Relaxed structures: Zn0.6875Cd0.3125Se/Zn0.8125Cd0.1875Se0.5625Te0.4375 on Zn0.75Cd0.25Se(001)

Each layer is strained to the substrate's lattice, and an alloy is one quasirandom cell.

Bulk Zn0.8125Cd0.1875Se0.5625Te0.4375, strained in its (001) plane (3 Cd, 9 Se, 7 Te and 13 Zn atoms), relaxed in r2SCAN+rVV10:
32
Lattice="8.1515 0 0 0 8.1515 0 0 0 12.2148" pbc="T T T"
Zn 8.099 4.072 0.647
Cd 4.155 4.177 0.739
Zn 0.007 8.139 0.751
Zn 4.049 8.087 0.847
Se 6.138 0.03 2.139
Se 1.996 8.086 2.232
Se 6.261 4.016 2.253
Te 1.932 4.126 2.359
Zn 6.175 1.989 3.59
Zn 1.996 1.89 3.695
Cd 6.157 6.136 3.799
Zn 1.987 6.252 3.898
Te 4.119 1.906 5.177
Te 8.125 1.998 5.327
Se 3.999 6.267 5.296
Se 0.068 6.151 5.422
Cd 4.052 4.13 6.79
Zn 0.02 4.156 6.818
Zn 4.165 8.103 6.922
Zn 8.066 8.071 6.907
Te 2.019 8.126 8.422
Se 6.137 8.102 8.407
Te 6.201 4.107 8.517
Te 1.946 4.114 8.558
Zn 6.231 1.899 9.906
Zn 1.898 2 10.023
Zn 6.143 6.241 10.021
Zn 2.007 6.17 10.139
Te 4.09 1.923 11.397
Se 4.105 6.273 11.412
Se 8.117 1.988 11.509
Se 8.117 6.151 11.518

A superlattice of the two layers (11 Cd, 38 Se, 10 Te and 37 Zn atoms), relaxed in r2SCAN:
96
Lattice="8.1515 0 0 0 8.1515 0 0 0 35.8025" pbc="T T T"
Zn 4.059 4.129 0.74
Zn 0.019 4.122 0.753
Zn 0.003 8.087 0.774
Cd 4.089 8.099 0.762
Se 2.043 4.089 2.177
Se 6.112 4.11 2.157
Se 1.933 8.14 2.251
Se 6.233 8.118 2.266
Zn 2.007 2.047 3.571
Zn 6.151 2.054 3.557
Zn 2.008 6.107 3.61
Zn 6.153 6.095 3.649
Se 4.078 1.947 4.883
Se 0.003 2.056 5
Se 4.06 6.211 4.952
Se 0.027 6.097 5.069
Zn 0.023 0.029 6.422
Zn 4.051 0.032 6.415
Zn 0.023 4.048 6.429
Cd 4.038 4.053 6.447
Se 6.112 0.009 7.769
Se 2.037 0.12 7.876
Se 6.228 4.073 7.866
Se 1.909 3.972 7.972
Cd 1.997 6.144 9.443
Zn 1.989 2.034 9.46
Cd 6.151 2.017 9.478
Cd 6.166 6.141 9.458
Se 3.961 2.145 10.926
Se 4.078 6.005 11.033
Se 0.106 2.025 11.059
Se 0.009 6.121 11.167
Zn 0.029 0.025 12.487
Cd 4.053 0.031 12.483
Zn 0.02 4.048 12.499
Zn 4.055 4.047 12.488
Se 6.231 0.024 13.943
Se 6.112 4.046 13.889
Se 2.039 4.07 13.925
Se 1.923 0.005 14.003
Zn 6.15 2.034 15.336
Zn 2.004 2.053 15.341
Zn 2.002 6.1 15.334
Zn 6.152 6.114 15.272
Se 4.092 6.233 16.624
Se 4.073 1.926 16.65
Se 0.006 2.051 16.778
Se 8.133 6.094 16.752
Cd 4.124 4.09 18.121
Zn 8.118 4.08 18.162
Zn 0.012 8.139 18.152
Zn 4.052 8.147 18.173
Se 6.121 0.047 19.518
Se 2.018 8.101 19.621
Se 6.218 4.01 19.676
Te 1.962 4.121 19.825
Zn 6.172 1.983 21.011
Zn 2.002 1.873 21.134
Cd 6.134 6.152 21.198
Zn 2.008 6.274 21.316
Te 4.125 1.897 22.615
Se 4.003 6.267 22.737
Te 8.121 1.996 22.754
Se 0.062 6.158 22.824
Cd 4.049 4.124 24.231
Zn 0.021 4.166 24.245
Zn 8.065 8.066 24.335
Zn 4.166 8.101 24.364
Se 6.138 8.101 25.844
Te 2.016 8.126 25.859
Te 1.941 4.114 26.005
Te 6.205 4.108 25.96
Zn 6.23 1.894 27.353
Zn 1.897 1.994 27.475
Zn 6.141 6.246 27.469
Zn 2.008 6.178 27.588
Te 4.091 1.911 28.853
Se 4.106 6.281 28.868
Se 8.113 1.968 28.962
Se 8.114 6.176 28.97
Zn 8.084 4.074 30.27
Cd 4.164 4.176 30.399
Zn 0.009 8.139 30.471
Zn 4.053 8.086 30.542
Se 6.129 0.024 31.871
Se 6.274 4.024 31.905
Te 1.909 4.127 31.967
Se 2.015 8.081 31.962
Zn 6.171 2.02 33.279
Zn 2.006 1.94 33.36
Cd 6.167 6.104 33.519
Zn 1.982 6.183 33.584
Te 4.109 2.113 34.862
Te 8.14 2.005 35.001
Se 3.984 6.02 34.984
Se 0.087 6.126 35.142
